Relaxed surfaces of MgCa4S5 (Immm)

Miller indices refer to the conventional cell with roughly a = 4.0 Å, b = 19.7 Å, c = 5.6 Å. A slab's termination, or an adsorbate's site, needn't be the most stable one. Unless it was free, the lattice is the bulk crystal's, which may come from another functional.

A (001) slab (16 Ca, 4 Mg and 20 S atoms), relaxed in r2SCAN:
40
Lattice="3.9498 0 0 0 19.7914 0 0 0 23.4738" pbc="T T F"
S 1.975 5.869 7.426
S 1.975 13.923 7.426
Ca 0 7.893 7.522
S 1.975 9.896 7.506
Ca 0 11.898 7.522
S 1.975 1.786 7.563
Ca 0 3.834 7.569
Ca 0 15.957 7.569
S 1.975 18.006 7.563
Mg 0 0 7.889
Mg 1.975 9.896 10.169
Ca 1.975 5.98 10.275
S 0 8.054 10.271
S 0 11.738 10.271
Ca 1.975 13.812 10.275
Ca 1.975 1.954 10.38
S 0 3.969 10.353
S 0 15.823 10.353
Ca 1.975 17.837 10.38
S 0 0 10.466
S 1.975 9.896 13.008
S 1.975 5.927 13.12
Ca 0 7.942 13.094
Ca 0 11.85 13.094
S 1.975 13.865 13.12
S 1.975 1.842 13.202
Ca 0 3.916 13.199
Ca 0 15.875 13.199
S 1.975 17.95 13.202
Mg 0 0 13.305
Mg 1.975 9.896 15.585
Ca 1.975 6.061 15.905
S 0 8.11 15.911
S 0 11.681 15.911
Ca 1.975 13.73 15.905
S 0 0 15.968
Ca 1.975 2.003 15.952
S 0 4.027 16.048
S 0 15.764 16.048
Ca 1.975 17.789 15.952

A (150) slab (16 Ca, 4 Mg and 20 S atoms), relaxed in r2SCAN:
40
Lattice="5.6359 0 0 -2.8179 13.9796 0 0 0 23.6343" pbc="T T F"
S 2.818 0.011 7.525
S 2.818 11.18 7.507
S 2.818 5.573 7.606
S 0 8.189 7.556
Ca 2.818 8.312 7.617
Ca 0 11.14 7.598
Ca 0 0.06 7.702
Ca 2.818 2.843 7.702
S 0 2.928 7.777
Mg 0 5.557 7.935
Ca 2.818 0.03 10.402
Mg 0 2.782 10.404
S 2.818 2.795 10.447
S 0 5.471 10.445
Ca 2.818 5.56 10.408
Ca 0 8.342 10.383
S 2.818 8.39 10.416
S 0 11.173 10.367
Ca 2.818 11.216 10.357
S 0 0.109 10.507
S 0 2.681 13.127
Mg 0 0.008 13.23
Ca 2.818 2.76 13.233
S 0 8.38 13.218
Ca 0 11.209 13.227
S 2.818 11.298 13.189
S 0 13.975 13.187
Ca 0 5.554 13.277
S 2.818 5.597 13.267
Ca 2.818 8.427 13.251
Mg 2.818 11.212 15.699
Ca 0 2.73 15.932
S 2.818 13.841 15.858
Ca 0 13.927 15.932
Ca 2.818 5.629 16.036
Ca 0 8.458 16.018
S 0 11.196 16.029
S 2.818 2.779 16.11
S 0 5.59 16.127
S 2.818 8.581 16.078

A (130) slab (12 Ca, 3 Mg and 15 S atoms), relaxed in r2SCAN:
30
Lattice="5.6359 0 0 -2.8179 11.5337 0 0 0 24.5711" pbc="T T F"
S 2.818 9.215 7.35
Ca 0 9.035 7.512
S 0 6.424 8.254
Ca 2.818 6.612 8.264
S 2.818 4.028 8.975
Mg 0 4.06 9.305
Ca 2.818 1.453 9.636
S 0 1.55 9.694
S 0 10.166 10.029
Ca 2.818 10.23 9.984
Ca 0 7.387 10.94
S 2.818 7.468 10.935
Ca 2.818 4.732 11.68
S 0 4.661 11.752
Mg 0 2.029 12.286
S 2.818 2.029 12.286
S 2.818 10.931 12.819
Ca 0 10.86 12.892
S 0 8.123 13.637
Ca 2.818 8.204 13.631
S 2.818 5.425 14.543
Ca 0 5.361 14.587
S 0 2.508 14.877
Ca 2.818 2.604 14.935
Mg -2.818 11.531 15.266
S 2.818 0.03 15.597
Ca 0 8.979 16.307
S 2.818 9.168 16.317
Ca 2.818 6.557 17.059
S 0 6.376 17.221
